Relaxed surfaces of RbAgUS3 (Cmcm)

Miller indices refer to the conventional cell with roughly a = 4.1 Å, b = 14.5 Å, c = 10.5 Å. A slab's termination, or an adsorbate's site, needn't be the most stable one. Unless it was free, the lattice is the bulk crystal's, which may come from another functional.

A (010) slab (2 Ag, 2 Rb, 6 S and 2 U atoms, net moment 4 μB), relaxed in RPBE:
12
Lattice="4.1814 0 0 0 10.6829 0 0 0 23.1551" pbc="T T F"
Rb 2.091 8.012 8.477
S 2.091 0.282 9.794
S 2.091 5.06 9.794
Ag 2.091 2.671 10.478
S 0 8.012 10.934
U 0 0 11.578
U 0 5.341 11.578
S 0 2.671 12.221
Ag 2.091 8.012 12.677
S 2.091 5.623 13.361
S 2.091 10.401 13.361
Rb 2.091 2.671 14.678

A (130) slab (8 Ag, 8 Rb, 24 S and 8 U atoms, net moment 16 μB), relaxed in r2SCAN+rVV10:
48
Lattice="9.4404 0 0 0 10.5108 0 0 0 27.462" pbc="T T F"
Ag 6.076 2.628 8.313
Rb 0.195 2.628 8.408
S 3.563 2.628 8.447
S 6.764 0.377 8.721
S 6.764 4.878 8.721
U 4.247 0.032 9.203
U 4.247 5.223 9.203
S 4.749 7.883 9.301
Rb 8.144 7.883 9.401
S 1.553 5.606 9.472
S 1.553 10.16 9.472
Ag 2.317 7.883 10.057
Ag 3.315 2.628 11.044
Rb 6.979 2.628 11.593
S 0.846 2.628 11.656
S 4.199 0.43 11.83
S 4.199 4.826 11.83
U 1.479 5.258 12.179
U 1.479 10.508 12.179
S 8.239 5.657 12.587
S 8.239 10.109 12.587
S 2.125 7.883 12.653
Rb 5.468 7.883 12.714
Ag 9.071 7.883 13.241
Ag 0.66 2.628 14.221
Rb 4.263 2.628 14.748
S 7.606 2.628 14.809
S 1.493 0.402 14.875
S 1.493 4.853 14.875
U 8.252 0.003 15.283
U 8.252 5.252 15.283
S 5.532 5.685 15.632
S 5.532 10.081 15.632
S 8.885 7.883 15.807
Rb 2.752 7.883 15.869
Ag 6.416 7.883 16.418
Ag 7.414 2.628 17.405
S 8.179 0.351 17.99
S 8.179 4.905 17.99
Rb 1.587 2.628 18.061
S 4.982 2.628 18.161
U 5.484 5.287 18.259
U 5.484 10.479 18.259
S 2.967 5.632 18.741
S 2.967 10.134 18.741
S 6.168 7.883 19.015
Rb 0.095 7.883 19.054
Ag 3.655 7.883 19.149

A (011) slab (6 Ag, 6 Rb, 18 S and 6 U atoms, net moment 12 μB), relaxed in r2SCAN+rVV10:
36
Lattice="4.0883 0 0 0 17.7915 0 0 0 29.4128" pbc="T T F"
Ag 0 0.629 8.129
S 2.044 1.72 8.857
S 0 16.133 9.156
S 2.044 6.823 9.726
Rb 0 3.827 10.375
U 2.044 17.349 10.418
U 0 8.462 10.539
Rb 0 12.964 10.645
S 2.044 10.227 10.672
S 0 0.732 11.823
S 2.044 15.124 12.08
Ag 2.044 6.392 12.185
Ag 0 16.345 12.968
S 0 7.673 13.095
S 2.044 4.188 13.303
S 0 12.558 14
U 0 5.372 14.706
Rb 2.044 9.744 14.654
U 2.044 14.268 14.706
Rb 2.044 1.001 14.758
S 0 15.978 15.413
S 2.044 6.557 16.11
S 0 3.072 16.318
Ag 0 12.192 16.445
Ag 2.044 4.353 17.228
S 2.044 13.413 17.333
S 0 10.013 17.59
S 2.044 0.518 18.741
Rb 0 15.572 18.768
U 0 2.283 18.874
Rb 0 6.918 19.038
U 2.044 11.187 18.995
S 2.044 3.922 19.686
S 0 12.403 20.257
S 2.044 9.025 20.556
Ag 0 10.116 21.284

A (010) slab (4 Ag, 4 Rb, 12 S and 4 U atoms, net moment 8 μB), relaxed in r2SCAN+rVV10:
24
Lattice="4.0883 0 0 0 10.5108 0 0 0 29.9873" pbc="T T F"
Rb 0 7.883 8.282
S 0 0.327 9.605
S 0 4.928 9.605
Ag 0 2.628 10.499
S 2.044 7.883 10.639
U 2.044 0.021 11.402
U 2.044 5.235 11.402
S 2.044 2.628 12.131
Ag 0 7.883 12.177
S 0 5.652 13.21
S 0 10.114 13.21
Rb 0 2.628 14.803
Rb 2.044 7.883 15.184
S 2.044 0.397 16.777
S 2.044 4.859 16.777
Ag 2.044 2.628 17.81
S 0 7.883 17.856
U 0 5.276 18.585
U 0 10.49 18.585
S 0 2.628 19.348
Ag 2.044 7.883 19.488
S 2.044 5.583 20.383
S 2.044 10.183 20.383
Rb 2.044 2.628 21.706

A (134) slab (12 Ag, 12 Rb, 36 S and 12 U atoms, net moment 24 μB), relaxed in r2SCAN+rVV10:
72
Lattice="9.4404 0 0 1.1825 16.2805 0 0 0 29.2414" pbc="T T F"
S 0.866 5.012 7.848
Rb 4.112 4.899 8.18
S 3.815 0.739 8.266
Ag 8.204 4.057 8.54
S 6.974 6.147 9.547
U 9.664 6.69 9.692
S 2.75 7.419 9.722
U 5.027 14.965 9.691
Rb 1.384 2.324 10.021
S 7.503 2.286 10.027
Ag 5.064 1.777 10.146
S 2.454 14.891 10.255
S 5.032 12.489 10.589
Rb 5.603 9.047 10.995
Ag 1.936 9.179 11.097
S 8.893 8.954 11.242
S 4.188 3.75 11.496
U 6.877 4.346 11.554
S 9.575 4.964 11.758
U 2.64 12.626 11.792
S 5.969 16.078 11.881
S 9.433 12.545 12.203
Rb 9.29 16.193 12.17
Ag 3.448 15.783 12.39
Ag 8.694 6.993 12.886
Rb 2.933 6.571 13.104
S 2.695 10.295 13.086
S 6.219 6.526 13.242
U 4.155 2.001 13.547
S 1.442 1.488 13.583
U 9.416 10.191 13.619
S 6.807 2.564 13.679
Rb 6.607 13.667 14.037
S 3.316 13.832 14.031
S 6.748 10.109 14.173
Ag 10.215 13.398 14.407
Ag 6.01 4.586 14.835
S 9.477 7.874 15.068
S 3.469 4.152 15.211
Rb 9.618 4.317 15.204
U 6.809 7.793 15.622
S 9.418 15.419 15.563
S 4.16 0.215 15.658
U 2.63 15.983 15.694
S 10.007 11.457 16
Rb 3.852 11.412 16.137
S 4.089 7.688 16.156
Ag 7.531 10.99 16.355
Ag 3.336 2.201 16.852
S 6.792 5.439 17.039
Rb 6.936 1.79 17.071
S 0.816 1.905 17.361
U 4.144 5.357 17.449
S 6.651 13.019 17.483
U 9.349 13.637 17.688
S 2.597 14.234 17.745
S 7.332 9.03 18
Ag 4.849 8.805 18.145
Rb 1.181 8.936 18.247
S 1.753 5.495 18.652
S 4.331 3.093 18.986
Ag 1.721 16.207 19.095
Rb 5.4 15.659 19.221
S 8.722 15.698 19.214
S 4.034 10.565 19.519
U 6.561 11.294 19.55
U 1.758 3.019 19.551
S 9.251 11.837 19.694
Ag 8.021 13.927 20.701
S 1.787 0.964 20.975
Rb 2.672 13.085 21.061
S 5.919 12.971 21.394

A (041) slab (8 Ag, 8 Rb, 24 S and 8 U atoms, net moment 16 μB), relaxed in r2SCAN+rVV10 with the first 25 atoms held:
48
Lattice="4.0883 0 0 2.0441 22.213 0 0 0 31.7649" pbc="T T F"
Ag 2.044 16.855 12.283
Rb 4.088 5.922 12.791
S 2.044 20.543 13.626
S 4.088 17.344 13.714
S 4.088 11.827 13.82
U 4.088 14.585 13.767
S 2.044 8.628 13.907
Rb 2.044 1.035 14.742
S 2.044 4.464 15.329
Ag 2.044 12.315 15.25
U 4.088 9.612 15.465
S 2.044 14.759 15.601
Ag 2.044 6.908 15.679
Rb 2.044 18.188 16.187
S 2.044 10.596 17.023
S 4.088 7.397 17.11
S 4.088 1.88 17.216
U 4.088 4.638 17.163
S 4.088 20.894 17.303
Rb 4.088 13.301 18.139
Ag 2.044 2.368 18.646
S 4.088 16.73 18.725
U 2.044 21.878 18.861
S 2.044 4.812 18.997
Ag 4.088 19.174 19.076
Rb 2.042 21.079 8.302
S 4.09 2.157 8.609
Ag 4.092 4.616 9.101
S 2.048 5.143 10.294
U 2.046 2.436 10.377
S 2.043 18.663 10.521
S 4.087 21.898 10.494
Rb 2.044 11.094 11.595
Ag 4.087 0.132 11.945
S 2.044 14.351 11.974
U 4.088 19.55 12.091
S 4.091 2.588 12.183
Rb 2.045 8.259 19.514
S 2.022 0.557 20.398
S 2.047 19.629 20.51
S 2.047 14.114 20.627
U 2.06 16.864 20.554
S 4.093 10.621 20.892
U 2.049 11.919 22.1
Ag 4.101 14.625 22.252
S 4.121 17.093 22.333
Rb 4.096 20.409 22.721
S 4.093 12.6 23.7

A (023) slab (8 Ag, 8 Rb, 24 S and 8 U atoms, net moment 16 μB), relaxed in r2SCAN+rVV10 with the first 19 atoms held:
48
Lattice="4.0883 0 0 2.0441 23.9606 0 0 0 29.1717" pbc="T T F"
U 4.088 8.289 12.269
Ag 4.088 15.289 12.762
Rb 2.044 4.032 13.115
S 2.044 9.712 13.44
S 2.044 16.648 13.425
S 2.044 21.696 13.442
U 4.088 23.494 13.843
S 4.088 1.332 14.245
S 4.088 13.316 14.247
S 4.088 6.381 14.262
Rb 4.088 18.997 14.572
Ag 2.044 7.739 14.925
U 2.044 14.739 15.418
Ag 2.044 21.739 15.911
Rb 4.088 10.482 16.263
S 2.044 4.186 16.59
S 4.088 16.162 16.588
S 4.088 23.098 16.574
U 4.088 5.984 16.992
S 4.088 0.468 7.913
U 2.044 1.618 9.127
Ag 2.044 8.945 9.816
Rb 2.044 21.458 10.037
S 4.088 3.145 10.108
S 4.088 10.139 10.349
S 4.088 15.278 10.256
S 4.088 18.793 10.619
U 2.044 17.025 10.775
S 4.088 23.812 11.114
S 2.044 6.895 11.24
Rb 2.044 12.469 11.44
Ag 4.088 1.293 11.77
S 2.044 7.785 17.371
S 2.044 12.776 17.447
S 2.044 19.813 17.438
Rb 4.088 1.53 17.557
Ag 4.088 14.208 18.092
U 4.088 21.225 18.609
Ag 2.044 4.557 19.077
Rb 2.044 17.053 19.402
S 2.044 22.659 19.625
S 4.088 5.683 19.706
U 2.044 12.513 20.102
S 4.088 10.746 20.311
S 4.088 19.391 20.546
Rb 2.044 8.11 20.562
S 4.088 14.272 20.592
Ag 2.044 20.6 21.054

A (133) slab (10 Ag, 10 Rb, 30 S and 10 U atoms, net moment 20 μB), relaxed in r2SCAN+rVV10 with the first 25 atoms held:
60
Lattice="9.4404 0 0 -1.4733 14.0509 0 0 0 29.4476" pbc="T T F"
Ag -0.818 8.508 12.517
S 4.768 1.409 12.6
Rb 8.084 1.313 12.708
Rb 2.83 8.223 12.838
U 0 11.794 12.773
S 6.145 8.128 12.945
Ag 2.291 1.029 13.028
S 6.75 11.855 13.349
S 1.439 3.158 13.943
U 4.129 3.737 13.935
S 6.819 4.316 13.928
S 0.035 9.67 14.522
Ag 5.967 6.445 14.842
S 0.639 13.397 14.925
Rb 3.955 13.301 15.033
U 6.785 9.731 15.098
Rb 0.174 6.161 15.163
S 3.489 6.065 15.271
Ag 7.603 13.017 15.353
S 4.094 9.792 15.674
S 8.223 1.095 16.268
U 1.473 1.674 16.261
S 4.164 2.253 16.253
S 6.819 7.607 16.847
Ag 3.311 4.382 17.168
S 0.841 5.852 7.8
Rb 4.088 5.741 8.158
Ag 8.188 4.998 8.636
S 3.848 1.829 8.807
S 6.956 7.219 9.315
S 2.741 8.497 9.304
U 0.203 7.772 9.386
Rb 1.368 3.533 10.369
S 7.484 3.477 10.371
Rb 5.599 10.098 10.399
Ag 1.915 10.459 10.355
U 3.917 0.013 10.528
Ag 5.032 3.095 10.58
S -0.56 10.237 10.599
S -0.121 13.943 11.032
U 6.849 5.739 11.587
S 4.151 5.194 11.65
S 0.118 6.377 11.677
S 2.745 11.911 12.075
U 4.155 7.617 17.29
S 7.396 11.297 17.259
Rb 6.923 3.906 17.513
Ag 4.925 11.129 17.5
Rb 1.247 11.244 17.544
S 0.814 4.069 17.616
S 1.729 7.885 18.371
S 1.402 0.284 18.548
U 6.672 13.777 18.546
S 4.14 13.068 18.619
S 4.307 5.606 19.12
U 1.711 5.553 19.626
Ag 0.456 2.397 19.707
Rb 4.213 1.683 19.973
S 7.517 1.735 19.961
S 1.797 3.749 21.313

A (043) slab (10 Ag, 10 Rb, 30 S and 10 U atoms, net moment 20 μB), relaxed in r2SCAN+rVV10 with the first 31 atoms held:
60
Lattice="4.0883 0 0 2.0441 30.0922 0 0 0 30.625" pbc="T T F"
Rb 4.088 11.099 12.272
S 2.044 8.181 12.498
Ag 2.044 26.529 12.647
U 2.044 15.407 12.806
Ag 2.044 4.285 12.964
S 2.044 22.633 13.113
Rb 4.088 19.715 13.339
S 2.044 1.946 13.754
S 4.088 5.366 14.02
S 2.044 12.97 14.098
U 4.088 24.214 14.059
S 4.088 16.39 14.364
Rb 4.088 28.713 14.779
S 2.044 25.795 15.005
Ag 4.088 14.051 15.154
U 4.088 2.929 15.312
Ag 2.044 21.899 15.471
S 4.088 10.155 15.62
Rb 2.044 7.237 15.846
S 2.044 19.56 16.261
S 4.088 22.98 16.527
S 4.088 0.491 16.605
U 2.044 11.736 16.566
S 2.044 3.912 16.871
Rb 2.044 16.235 17.286
S 4.088 13.317 17.512
Ag 2.044 1.573 17.661
U 4.088 20.543 17.819
Ag 4.088 9.421 17.978
S 4.088 27.769 18.127
Rb 2.044 24.851 18.353
Ag 2.044 29.314 8.133
S 2.044 26.89 8.794
S 2.044 0.199 9.004
Rb 2.044 23.796 9.929
U 4.088 27.928 10.246
S 2.044 5.162 10.602
Ag 4.088 16.813 10.704
Rb 4.088 2.052 10.831
S 4.088 14.396 11.356
S 2.044 17.806 11.548
S 4.088 25.486 11.557
U 4.088 6.604 11.719
S 2.044 28.858 11.812
S 4.088 7.104 18.804
U 2.044 29.344 18.906
S 2.044 10.513 19.028
S 4.088 18.086 19.118
S 2.044 21.548 19.305
Rb 4.088 3.831 19.805
S 2.044 0.691 20.019
Ag 2.044 19.29 20.31
U 2.044 8.062 20.361
Rb 4.088 12.406 20.762
S 2.044 15.118 20.928
U 4.088 16.822 21.422
S 2.044 5.7 21.598
S 4.088 9.086 21.785
Ag 4.088 6.677 22.476
S 2.044 18.15 22.531

A (061) slab (10 Ag, 10 Rb, 30 S and 10 U atoms, net moment 20 μB), relaxed in r2SCAN+rVV10 with the first 33 atoms held:
60
Lattice="4.0883 0 0 2.0441 32.3388 0 0 0 30.8355" pbc="T T F"
S 4.088 1.573 12.578
Rb 2.044 10.106 12.616
S 2.044 17.744 12.582
S 4.088 20.934 12.831
U 4.088 23.683 13.068
S 4.088 26.432 13.305
Rb 4.088 4.922 13.521
S 2.044 13.454 13.559
S 2.044 29.623 13.554
Ag 2.044 15.848 14.164
U 4.088 18.559 14.235
Ag 2.044 21.27 14.305
S 2.044 7.495 14.915
S 2.044 23.664 14.911
Rb 4.088 32.196 14.948
S 4.088 10.686 15.164
U 4.088 13.435 15.401
S 4.088 16.183 15.638
S 2.044 3.206 15.892
S 2.044 19.374 15.887
Rb 2.044 27.012 15.854
Ag 2.044 5.599 16.497
U 4.088 8.31 16.568
Ag 2.044 11.021 16.638
S 2.044 13.415 17.244
S 4.088 29.585 17.248
Rb 4.088 21.947 17.281
S 4.088 0.437 17.497
U 4.088 3.186 17.734
S 4.088 5.935 17.971
S 2.044 9.125 18.22
Rb 2.044 16.764 18.187
S 4.088 25.296 18.224
Rb 2.03 30.697 8.283
S 4.086 1.59 8.965
Ag 4.087 3.974 9.739
S 2.021 28.093 10.268
S 4.078 31.239 10.547
Rb 2.044 20.359 10.58
U 2.041 1.669 10.759
S 2.043 4.383 10.979
S 2.024 23.619 11.27
Ag 2.039 26.063 11.701
U 4.074 28.792 11.929
Ag 2.034 31.534 12.024
Ag 4.067 27.679 18.787
U 2.024 30.419 18.879
Ag 2.037 0.812 19.102
S 2.024 3.257 19.527
S 4.082 18.986 19.776
S 2.04 22.506 19.848
U 2.025 25.243 20.057
Rb 2.044 6.518 20.239
S 2.019 28.006 20.273
S 4.05 31.125 20.534
U 2.037 20.169 21.099
Ag 4.075 22.846 21.515
S 4.053 25.294 21.852
Rb 4.062 28.519 22.556
S 4.082 20.694 22.763

A (021) slab (4 Ag, 4 Rb, 12 S and 4 U atoms, net moment 8 μB), relaxed in r2SCAN+rVV10 with the first 9 atoms held:
24
Lattice="4.0883 0 0 2.0441 12.7276 0 0 0 28.065" pbc="T T F"
S 2.044 2.391 11.711
Ag 2.044 6.303 12.021
U 4.088 3.755 12.949
Ag 2.044 1.207 13.877
S 2.044 5.119 14.188
S 4.088 11.485 14.192
Rb 4.088 8.024 14.541
S 4.088 2.059 15.126
U 2.044 12.143 15.913
Ag 2.044 9.93 8.15
S 2.044 7.421 8.296
Rb 2.044 4.139 8.835
S 4.088 10.74 9.175
U 4.088 8.148 9.928
S 4.088 5.505 10.739
Rb 2.044 12.071 11.444
S 2.044 8.745 11.648
S 2.044 9.474 16.691
Rb 2.044 3.566 17.203
S 2.044 0.1 17.559
S 4.088 6.206 17.875
Ag 4.088 10.416 18.098
U 2.044 7.776 18.698
S 4.088 8.856 20.047

A (001) slab (8 Ag, 8 Rb, 24 S and 8 U atoms, net moment 16 μB), relaxed in r2SCAN+rVV10:
48
Lattice="4.0883 0 0 0 14.3548 0 0 0 36.9215" pbc="T T F"
S 2.044 8.083 8.043
Ag 0 6.769 8.078
Rb 0 10.607 8.304
S 2.044 12.872 9.661
S 0 5.478 10.212
U 0 0.007 10.62
U 2.044 7.171 10.576
S 2.044 1.785 10.951
S 0 8.952 11.073
S 0 13.435 13.129
Ag 2.044 0.637 13.17
Rb 0 3.708 13.165
S 2.044 6.312 13.229
Ag 0 7.816 13.249
Rb 2.044 10.847 13.231
S 2.044 1.74 15.376
S 0 8.897 15.465
U 0 14.307 15.81
U 2.044 7.129 15.855
S 2.044 12.513 16.236
S 0 5.364 16.26
Rb 2.044 3.405 18.448
Ag 2.044 13.63 18.439
S 0 0.796 18.465
Ag 0 6.453 18.483
S 2.044 7.974 18.456
Rb 0 10.582 18.473
S 0 5.336 20.686
S 2.044 12.541 20.661
U 2.044 7.129 21.111
U 0 14.307 21.067
S 2.044 1.719 21.457
S 0 8.918 21.545
Ag 2.044 0.638 23.673
Rb 0 3.669 23.691
S 0 13.489 23.693
S 2.044 6.257 23.792
Ag 0 7.814 23.752
Rb 2.044 10.885 23.756
S 2.044 1.774 25.848
S 0 8.962 25.97
U 2.044 7.185 26.302
U 0 14.349 26.346
S 2.044 12.655 26.71
S 0 5.695 27.26
Rb 2.044 3.43 28.618
Ag 2.044 13.946 28.844
S 0 0.905 28.878

A (012) slab (10 Ag, 10 Rb, 30 S and 10 U atoms, net moment 20 μB), relaxed in r2SCAN+rVV10:
60
Lattice="4.0883 0 0 0 30.5731 0 0 0 28.1456" pbc="T T F"
S 2.044 11.81 8.064
Rb 0 2.361 8.246
S 2.044 4.853 8.815
S 2.044 30.366 8.777
S 2.044 26.833 8.902
U 0 13.133 9.117
Ag 0 20.58 9.094
U 0 28.636 9.183
Ag 0 6.06 9.258
S 2.044 21.819 9.506
S 2.044 14.778 9.917
Rb 0 24.239 10.39
Rb 2.044 9.229 10.538
S 0 18.675 10.71
S 0 11.63 11.313
S 0 3.099 11.402
Ag 2.044 27.195 11.377
U 2.044 4.924 11.534
U 2.044 20.166 11.598
S 0 6.748 11.669
Ag 2.044 13.134 11.777
S 0 28.694 11.853
S 0 21.681 12.63
Rb 2.044 0.546 12.816
Rb 0 16.044 12.785
S 2.044 25.409 13.084
Ag 0 3.459 13.835
S 2.044 9.826 13.928
S 2.044 18.459 13.855
U 0 11.673 14.073
U 0 26.96 14.073
S 2.044 13.52 14.218
S 2.044 4.888 14.291
Ag 0 19.887 14.31
S 2.044 28.511 15.061
Rb 2.044 22.8 15.33
Rb 0 7.303 15.361
S 0 1.666 15.516
S 0 25.226 16.293
Ag 2.044 10.212 16.369
U 2.044 3.18 16.548
S 0 16.598 16.477
U 2.044 18.422 16.611
S 0 20.247 16.744
S 0 11.717 16.832
Ag 2.044 26.724 16.769
S 0 4.671 17.436
Rb 2.044 14.117 17.608
Rb 0 29.68 17.756
S 2.044 8.568 18.229
S 2.044 1.527 18.64
Ag 0 17.286 18.888
U 0 10.213 19.029
U 0 25.283 18.962
Ag 0 2.767 19.052
S 2.044 27.087 19.244
S 2.044 18.493 19.331
S 2.044 23.554 19.369
Rb 0 20.985 19.9
S 2.044 11.536 20.082
